Relaxed structures: Cmcm YGe3(021) on Fm-3m Ag(111)

2 cells of YGe3(021) on 12 of Ag(111), with [100] along [2-31]; the film is strained by +1.4% and −4.7% in the plane and +1.5% along its normal. The learned potential PET-MAD placed the film on the substrate, for up to three pairs of terminations. DFT then relaxed up to 6 Å on each side of the interface, with the rest of the substrate held and the rest of the film rigid, and the same atoms of each slab alone.

The interface (60 Ag, 48 Ge and 16 Y atoms), relaxed in r2SCAN+rVV10:
124
Lattice="-1.4434 7.5003 0 -11.5475 0 0 0 0 38.4" pbc="T T F"
Ag -11.546 1.666 6.763
Ag -8.659 1.666 6.763
Ag -5.772 1.666 6.763
Ag -2.886 1.666 6.763
Ag -10.103 4.166 6.763
Ag -7.216 4.166 6.763
Ag -4.329 4.166 6.763
Ag -1.442 4.166 6.763
Ag -11.546 6.666 6.763
Ag -8.659 6.666 6.763
Ag -5.772 6.666 6.763
Ag -2.886 6.666 6.763
Ag -10.103 2.496 9.122
Ag -7.216 2.496 9.122
Ag -4.329 2.496 9.122
Ag -1.442 2.496 9.122
Ag -11.546 4.996 9.122
Ag -8.659 4.996 9.122
Ag -5.773 4.996 9.122
Ag -2.886 4.996 9.122
Ag -10.103 7.497 9.122
Ag -7.216 7.497 9.122
Ag -4.329 7.497 9.122
Ag -1.442 7.497 9.122
Ag -10.104 0.833 11.472
Ag -7.217 0.833 11.472
Ag -4.33 0.833 11.472
Ag -1.443 0.833 11.472
Ag -11.547 3.334 11.472
Ag -8.661 3.334 11.472
Ag -5.774 3.334 11.472
Ag -2.887 3.334 11.472
Ag -10.104 5.834 11.472
Ag -7.217 5.834 11.472
Ag -4.33 5.834 11.472
Ag -1.443 5.834 11.472
Ag -5.75 1.639 13.764
Ag -2.838 1.637 13.824
Ag -8.67 1.67 13.799
Ag -10.153 4.151 13.842
Ag -7.239 4.163 13.777
Ag -4.329 4.175 13.815
Ag -8.676 6.625 13.804
Ag -11.572 6.691 13.81
Ag -5.748 6.654 13.808
Ag -11.572 1.671 13.863
Ag -1.472 4.166 13.875
Ag -2.888 6.629 13.856
Ag -4.234 2.466 16.041
Ag -7.166 2.46 16.062
Ag -5.83 4.95 16.138
Ag -9.956 7.475 16.134
Ag -7.226 7.463 16.094
Ag -2.925 0.02 16.245
Ag -0.207 0.047 16.225
Ag -10.077 2.352 16.208
Ag -8.717 4.867 16.204
Ag -11.669 5.194 16.158
Ag -1.426 2.607 16.383
Ag -2.962 5.021 16.373
Ge -10.03 0.161 18.159
Ge -5.575 2.979 18.17
Ge -10.709 3.928 18.154
Ge -6.144 6.58 18.246
Ge -3.163 3.232 18.756
Ge -3.826 6.955 18.922
Y -8.227 2.402 19.03
Y -8.919 6.181 19.038
Y -0.594 1.703 19.504
Y -1.329 5.452 19.487
Ge -5.812 0.904 19.91
Ge -6.56 4.639 19.977
Ge -9.489 0.221 20.542
Ge -3.433 1.278 20.516
Ge -10.208 3.987 20.551
Ge -4.156 4.948 20.551
Ge -6.826 2.613 21.736
Ge -7.549 6.411 21.731
Ge -0.832 3.62 21.767
Ge -1.543 7.365 21.77
Ge -4.561 2.984 22.636
Ge -5.288 6.743 22.645
Y -9.606 2.15 22.735
Y -10.326 5.9 22.733
Y -2.081 1.468 23.305
Y -2.803 5.219 23.305
Ge -7.15 0.636 23.506
Ge -7.872 4.386 23.506
Ge -11.592 3.735 24.206
Ge -12.314 7.485 24.206
Ge -4.863 1.008 24.363
Ge -5.585 4.758 24.363
Ge -8.173 2.385 25.355
Ge -8.894 6.135 25.355
Ge -2.166 3.405 25.511
Ge -2.888 7.155 25.511
Ge -5.885 2.752 26.21
Ge -6.606 6.502 26.21
Y -10.953 1.919 26.413
Y -11.674 5.67 26.413
Y -3.434 1.238 27.003
Y -4.155 4.989 27.003
Ge -8.472 0.397 27.107
Ge -9.194 4.147 27.107
Ge -1.376 3.517 27.917
Ge -2.098 7.267 27.917
Ge -6.208 0.774 28.017
Ge -6.93 4.524 28.017
Ge -9.579 2.191 29.16
Ge -3.486 3.167 29.214
Ge -10.3 5.942 29.16
Ge -4.208 6.917 29.214
Ge -7.245 2.49 29.907
Ge -7.966 6.24 29.907
Y -0.926 1.667 30.232
Y -1.647 5.417 30.232
Y -4.847 0.984 30.695
Y -5.569 4.734 30.695
Ge -9.897 0.18 30.76
Ge -10.619 3.931 30.76
Ge -7.623 0.503 31.582
Ge -8.344 4.253 31.582
Ge -3.158 3.226 31.666
Ge -3.879 6.976 31.666

The strained slab of Cmcm YGe3(021) alone (48 Ge and 16 Y atoms), relaxed in r2SCAN+rVV10:
64
Lattice="-1.4434 7.5003 0 -11.5475 0 0 0 0 26.88" pbc="T T F"
Ge -9.932 0.14 6.645
Ge -5.427 2.85 6.603
Ge -10.654 3.89 6.645
Ge -6.149 6.601 6.603
Y -8.231 2.378 7.533
Ge -3.188 3.184 7.53
Y -8.953 6.129 7.533
Ge -3.909 6.934 7.53
Y -0.602 1.701 8.069
Y -1.323 5.451 8.069
Ge -5.8 0.86 8.416
Ge -6.521 4.61 8.415
Ge -9.524 0.209 9.076
Ge -3.45 1.188 9.139
Ge -10.246 3.959 9.076
Ge -4.172 4.938 9.139
Ge -6.806 2.601 10.232
Ge -7.527 6.351 10.232
Ge -0.843 3.609 10.366
Ge -1.565 7.359 10.366
Ge -4.577 2.978 11.215
Ge -5.298 6.728 11.215
Y -9.593 2.131 11.273
Y -10.315 5.881 11.273
Y -2.096 1.451 11.886
Y -2.817 5.201 11.886
Ge -7.165 0.618 12.087
Ge -7.887 4.369 12.087
Ge -11.607 3.717 12.787
Ge -12.329 7.468 12.787
Ge -4.878 0.99 12.944
Ge -5.6 4.74 12.944
Ge -8.187 2.367 13.936
Ge -8.909 6.117 13.936
Ge -2.181 3.387 14.092
Ge -2.903 7.137 14.092
Ge -5.899 2.734 14.791
Ge -6.621 6.484 14.791
Y -10.967 1.901 14.994
Y -11.689 5.652 14.994
Y -3.448 1.22 15.583
Y -4.17 4.971 15.583
Ge -8.487 0.379 15.687
Ge -9.208 4.13 15.687
Ge -1.391 3.499 16.498
Ge -2.113 7.249 16.498
Ge -6.223 0.756 16.598
Ge -6.945 4.506 16.598
Ge -9.593 2.174 17.741
Ge -10.315 5.924 17.741
Ge -3.501 3.149 17.795
Ge -4.222 6.899 17.795
Ge -7.259 2.472 18.488
Ge -7.981 6.222 18.488
Y -0.941 1.649 18.813
Y -1.662 5.4 18.813
Ge -9.912 0.163 19.341
Y -4.862 0.966 19.276
Ge -10.634 3.913 19.341
Y -5.583 4.716 19.276
Ge -7.637 0.485 20.163
Ge -3.172 3.208 20.247
Ge -8.359 4.235 20.163
Ge -3.894 6.958 20.247
